Relaxed structures from a DFT study of CH3N(CH3)CH2CHCH2 adsorbed on Al-terminated θ-CuAl2(001)

They can include metastable forms and reference structures, such as a clean host or a free molecule. Learned potentials proposed many of the starting structures, and made any amorphous part.

A slab (Al64C5Cu24H11N), relaxed in rev-vdW-DF2 with the first 48 atoms held:
105
Lattice="12.0884 0 0 0 12.0884 0 0 0 25" pbc="T T F"
Al 3.979 0.957 6
Al 10.023 0.957 6
Al 0.957 2.065 6
Al 7.001 2.065 6
Al 5.088 3.979 6
Al 11.132 3.979 6
Al 2.065 5.088 6
Al 8.11 5.088 6
Al 3.979 7.001 6
Al 10.023 7.001 6
Al 0.957 8.11 6
Al 7.001 8.11 6
Al 5.088 10.023 6
Al 11.132 10.023 6
Al 2.065 11.132 6
Al 8.11 11.132 6
Cu 0 0 7.218
Cu 6.044 0 7.218
Cu 3.022 3.022 7.218
Cu 9.066 3.022 7.218
Cu 0 6.044 7.218
Cu 6.044 6.044 7.218
Cu 3.022 9.066 7.218
Cu 9.066 9.066 7.218
Al 2.065 0.957 8.435
Al 8.11 0.957 8.435
Al 5.088 2.065 8.435
Al 11.132 2.065 8.435
Al 0.957 3.979 8.435
Al 7.001 3.979 8.435
Al 3.979 5.088 8.435
Al 10.023 5.088 8.435
Al 2.065 7.001 8.435
Al 8.11 7.001 8.435
Al 5.088 8.11 8.435
Al 11.132 8.11 8.435
Al 0.957 10.023 8.435
Al 7.001 10.023 8.435
Al 3.979 11.132 8.435
Al 10.023 11.132 8.435
Cu 0 0 9.653
Cu 6.044 0 9.653
Cu 3.022 3.022 9.653
Cu 9.066 3.022 9.653
Cu 0 6.044 9.653
Cu 6.044 6.044 9.653
Cu 3.022 9.066 9.653
Cu 9.066 9.066 9.653
Al 3.95 0.941 10.807
Al 10.056 0.99 10.832
Al 6.982 2.09 10.78
Al 5.087 3.974 10.812
Al 2.051 5.074 10.819
Al 8.103 5.108 10.8
Al 3.943 6.977 10.815
Al 10.005 7.001 10.812
Al 0.936 8.121 10.804
Al 6.981 8.133 10.802
Al 5.086 10.018 10.83
Al 11.151 10.032 10.822
Al 2.062 11.15 10.804
Al 8.142 11.174 10.81
Al 0.963 2.06 10.919
Al 11.164 3.929 10.881
Cu 3.029 2.996 12.138
Cu 9.056 3.032 12.099
Cu 6.013 6.046 12.109
Cu 12.053 6.022 12.126
Cu 3.018 9.047 12.11
Cu 9.073 9.08 12.118
Cu 6.027 12.072 12.114
Cu 0.021 0.055 12.192
Al 5.173 2.119 13.044
Al 9.863 5.22 13.02
Al 3.846 11.21 13.024
Al 8.048 0.951 13.086
Al 0.986 3.991 13.138
Al 6.999 4.001 13.124
Al 3.927 5.121 13.094
Al 2.054 6.973 13.1
Al 8.03 7.062 13.147
Al 5.114 8.139 13.095
Al 11.179 8.159 13.098
Al 0.961 10.008 13.099
Al 6.971 9.987 13.095
Al 9.971 11.136 13.093
Al 2.073 1.019 13.358
Al 10.695 1.7 13.444
C 0.423 3.442 15.027
C 11.144 2.729 15.116
H 10.337 3.486 15.132
N 1.964 1.385 15.455
H 0.335 4.445 15.498
H 0.062 0.418 15.581
H 4.029 1.866 15.638
H 2.45 3.406 15.731
C 1.541 2.789 15.825
H 3.632 0.14 15.884
H 1.474 11.455 15.851
C 1.052 0.364 16.042
C 3.299 1.168 16.074
H 11.032 2.17 16.063
H 1.278 2.75 16.904
H 0.967 0.521 17.131
H 3.233 1.343 17.162

A slab (Al64C5Cu24H11N), relaxed in rev-vdW-DF2 with the first 48 atoms held:
105
Lattice="12.0884 0 0 0 12.0884 0 0 0 25" pbc="T T F"
Al 3.979 0.957 6
Al 10.023 0.957 6
Al 0.957 2.065 6
Al 7.001 2.065 6
Al 5.088 3.979 6
Al 11.132 3.979 6
Al 2.065 5.088 6
Al 8.11 5.088 6
Al 3.979 7.001 6
Al 10.023 7.001 6
Al 0.957 8.11 6
Al 7.001 8.11 6
Al 5.088 10.023 6
Al 11.132 10.023 6
Al 2.065 11.132 6
Al 8.11 11.132 6
Cu 0 0 7.218
Cu 6.044 0 7.218
Cu 3.022 3.022 7.218
Cu 9.066 3.022 7.218
Cu 0 6.044 7.218
Cu 6.044 6.044 7.218
Cu 3.022 9.066 7.218
Cu 9.066 9.066 7.218
Al 2.065 0.957 8.435
Al 8.11 0.957 8.435
Al 5.088 2.065 8.435
Al 11.132 2.065 8.435
Al 0.957 3.979 8.435
Al 7.001 3.979 8.435
Al 3.979 5.088 8.435
Al 10.023 5.088 8.435
Al 2.065 7.001 8.435
Al 8.11 7.001 8.435
Al 5.088 8.11 8.435
Al 11.132 8.11 8.435
Al 0.957 10.023 8.435
Al 7.001 10.023 8.435
Al 3.979 11.132 8.435
Al 10.023 11.132 8.435
Cu 0 0 9.653
Cu 6.044 0 9.653
Cu 3.022 3.022 9.653
Cu 9.066 3.022 9.653
Cu 0 6.044 9.653
Cu 6.044 6.044 9.653
Cu 3.022 9.066 9.653
Cu 9.066 9.066 9.653
Al 3.98 0.941 10.811
Al 0.958 2.094 10.783
Al 7.011 2.058 10.812
Al 5.116 3.951 10.785
Al 11.16 3.986 10.786
Al 2.064 5.123 10.785
Al 8.117 5.101 10.812
Al 10.008 7 10.812
Al 0.957 8.108 10.827
Al 6.98 8.108 10.777
Al 5.088 9.987 10.783
Al 11.14 10.018 10.807
Al 2.078 11.144 10.801
Al 10.028 0.961 10.855
Al 3.969 7.037 10.861
Al 8.111 11.128 10.853
Cu 0 0.056 12.137
Cu 3.012 3.02 12.144
Cu 9.116 3.022 12.136
Cu 0.01 6.065 12.141
Cu 6.029 6.064 12.142
Cu 3.006 9.048 12.114
Cu 9.018 9.077 12.134
Cu 6.061 12.036 12.132
Al 3.871 5.186 12.873
Al 11.415 2.352 13.034
Al 6.731 9.734 13.037
Al 2.135 0.896 13.069
Al 8.147 0.929 13.117
Al 5.146 2.065 13.087
Al 6.992 3.939 13.091
Al 9.966 5.156 13.062
Al 8.087 7.004 13.131
Al 11.126 8.181 13.077
Al 0.922 10.04 13.082
Al 3.976 11.108 13.103
Al 10.003 11.162 13.119
Al 1.189 4.273 13.433
Al 1.884 7.18 13.36
Al 4.8 7.896 13.575
C 2.45 7.036 15.326
H 3.503 5.153 15.431
C 3.843 7.716 15.38
N 1.469 4.649 15.52
H 12.016 6.103 15.642
H 2.746 2.969 15.725
H 3.733 8.77 15.69
C 2.583 5.611 15.843
H 1.004 2.619 15.932
H 11.487 4.416 15.9
H 1.73 7.587 15.956
C 1.802 3.343 16.146
C 0.197 5.144 16.102
H 4.504 7.24 16.13
H 2.699 5.605 16.949
H 1.909 3.463 17.238
H 0.309 5.275 17.192

A slab (Al64C5Cu24H11N), relaxed in rev-vdW-DF2 with the first 48 atoms held:
105
Lattice="12.0884 0 0 0 12.0884 0 0 0 25" pbc="T T F"
Al 3.979 0.957 6
Al 10.023 0.957 6
Al 0.957 2.065 6
Al 7.001 2.065 6
Al 5.088 3.979 6
Al 11.132 3.979 6
Al 2.065 5.088 6
Al 8.11 5.088 6
Al 3.979 7.001 6
Al 10.023 7.001 6
Al 0.957 8.11 6
Al 7.001 8.11 6
Al 5.088 10.023 6
Al 11.132 10.023 6
Al 2.065 11.132 6
Al 8.11 11.132 6
Cu 0 0 7.218
Cu 6.044 0 7.218
Cu 3.022 3.022 7.218
Cu 9.066 3.022 7.218
Cu 0 6.044 7.218
Cu 6.044 6.044 7.218
Cu 3.022 9.066 7.218
Cu 9.066 9.066 7.218
Al 2.065 0.957 8.435
Al 8.11 0.957 8.435
Al 5.088 2.065 8.435
Al 11.132 2.065 8.435
Al 0.957 3.979 8.435
Al 7.001 3.979 8.435
Al 3.979 5.088 8.435
Al 10.023 5.088 8.435
Al 2.065 7.001 8.435
Al 8.11 7.001 8.435
Al 5.088 8.11 8.435
Al 11.132 8.11 8.435
Al 0.957 10.023 8.435
Al 7.001 10.023 8.435
Al 3.979 11.132 8.435
Al 10.023 11.132 8.435
Cu 0 0 9.653
Cu 6.044 0 9.653
Cu 3.022 3.022 9.653
Cu 9.066 3.022 9.653
Cu 0 6.044 9.653
Cu 6.044 6.044 9.653
Cu 3.022 9.066 9.653
Cu 9.066 9.066 9.653
Al 11.197 9.959 10.729
Al 3.974 0.942 10.819
Al 10.023 0.957 10.822
Al 0.94 2.075 10.805
Al 6.957 2.112 10.769
Al 5.071 3.995 10.824
Al 11.134 3.958 10.816
Al 2.064 5.088 10.845
Al 8.111 5.097 10.827
Al 3.978 7.004 10.847
Al 10.001 6.989 10.822
Al 0.982 8.081 10.833
Al 6.992 8.128 10.805
Al 5.11 10.016 10.81
Al 2.084 11.141 10.826
Al 8.079 11.097 10.884
Cu 0.013 0.032 12.139
Cu 3.013 3.025 12.121
Cu 12.081 6.023 12.134
Cu 6.029 6.065 12.121
Cu 3.038 9.057 12.128
Cu 9.045 9.067 12.128
Cu 6.056 12.079 12.118
Cu 9.071 3.008 12.155
Al 10.065 11.116 12.908
Al 8.165 0.891 12.954
Al 2.136 0.918 13.084
Al 5.114 2.088 13.103
Al 0.831 3.834 13.061
Al 6.954 3.97 13.106
Al 3.946 5.113 13.126
Al 9.941 5.165 13.067
Al 2.092 6.962 13.132
Al 8.077 7.021 13.145
Al 11.154 8.134 13.095
Al 5.228 8.252 13.071
Al 0.935 9.986 13.087
Al 3.983 11.135 13.123
Al 11.05 2.008 13.331
Al 7.07 10.095 13.448
C 8.975 11.875 14.738
H 9.827 11.167 14.931
C 7.726 11.062 15.114
N 10.589 1.647 15.419
H 6.902 11.735 15.413
H 8.49 1.761 15.506
H 11.727 11.931 15.505
C 9.263 0.986 15.648
H 9.798 3.596 15.689
H 0.55 1.33 15.839
C 11.678 0.821 16
H 11.552 3.444 16.001
H 7.929 10.386 15.965
C 10.576 2.954 16.125
H 9.215 0.678 16.714
H 11.511 0.685 17.083
H 10.37 2.8 17.198

A slab (Al64C5Cu24H11N), relaxed in rev-vdW-DF2 with the first 48 atoms held:
105
Lattice="12.0884 0 0 0 12.0884 0 0 0 25" pbc="T T F"
Al 3.979 0.957 6
Al 10.023 0.957 6
Al 0.957 2.065 6
Al 7.001 2.065 6
Al 5.088 3.979 6
Al 11.132 3.979 6
Al 2.065 5.088 6
Al 8.11 5.088 6
Al 3.979 7.001 6
Al 10.023 7.001 6
Al 0.957 8.11 6
Al 7.001 8.11 6
Al 5.088 10.023 6
Al 11.132 10.023 6
Al 2.065 11.132 6
Al 8.11 11.132 6
Cu 0 0 7.218
Cu 6.044 0 7.218
Cu 3.022 3.022 7.218
Cu 9.066 3.022 7.218
Cu 0 6.044 7.218
Cu 6.044 6.044 7.218
Cu 3.022 9.066 7.218
Cu 9.066 9.066 7.218
Al 2.065 0.957 8.435
Al 8.11 0.957 8.435
Al 5.088 2.065 8.435
Al 11.132 2.065 8.435
Al 0.957 3.979 8.435
Al 7.001 3.979 8.435
Al 3.979 5.088 8.435
Al 10.023 5.088 8.435
Al 2.065 7.001 8.435
Al 8.11 7.001 8.435
Al 5.088 8.11 8.435
Al 11.132 8.11 8.435
Al 0.957 10.023 8.435
Al 7.001 10.023 8.435
Al 3.979 11.132 8.435
Al 10.023 11.132 8.435
Cu 0 0 9.653
Cu 6.044 0 9.653
Cu 3.022 3.022 9.653
Cu 9.066 3.022 9.653
Cu 0 6.044 9.653
Cu 6.044 6.044 9.653
Cu 3.022 9.066 9.653
Cu 9.066 9.066 9.653
Al 3.967 0.967 10.811
Al 10.035 0.97 10.837
Al 6.995 2.068 10.819
Al 5.097 3.946 10.814
Al 11.183 3.946 10.818
Al 2.073 5.096 10.774
Al 8.121 5.091 10.829
Al 3.974 6.998 10.799
Al 10.008 6.996 10.814
Al 0.932 8.149 10.785
Al 6.978 8.131 10.809
Al 5.083 10.037 10.846
Al 11.137 10.031 10.805
Al 2.081 11.177 10.813
Al 8.129 11.162 10.81
Al 0.982 2.05 10.931
Cu 0.017 0.02 12.098
Cu 9.089 3.032 12.139
Cu 6.061 6.033 12.119
Cu 0 6.063 12.12
Cu 3.041 9.113 12.116
Cu 9.059 9.089 12.107
Cu 6.05 12.085 12.118
Cu 2.975 3.022 12.189
Al 3.977 5.154 13.041
Al 2.125 7.04 13.007
Al 8.147 0.927 13.106
Al 11.221 2.181 13.092
Al 6.923 3.887 13.085
Al 9.957 5.174 13.055
Al 8.114 7.024 13.12
Al 5.121 8.128 13.106
Al 11.142 8.174 13.084
Al 0.927 10.007 13.078
Al 6.969 9.99 13.1
Al 10.018 11.168 13.099
Al 3.868 11.297 13.064
Al 5.055 2.022 13.153
Al 1.232 4.35 13.351
Al 1.982 1.021 13.474
C 11.844 2.166 15.066
C 0.937 1.196 15.211
H 0.554 0.166 15.329
N 1.026 4.392 15.434
H 10.919 1.713 15.486
H 11.893 6.133 15.461
H 2.674 3.042 15.626
H 11.049 4.074 15.65
C 11.966 3.48 15.812
H 1.542 6.424 15.777
H 3.051 4.758 15.918
C 0.7 5.744 15.964
H 1.545 1.396 16.11
C 2.304 3.968 16.076
H 12.061 3.312 16.906
H 0.517 5.678 17.051
H 2.146 3.821 17.158
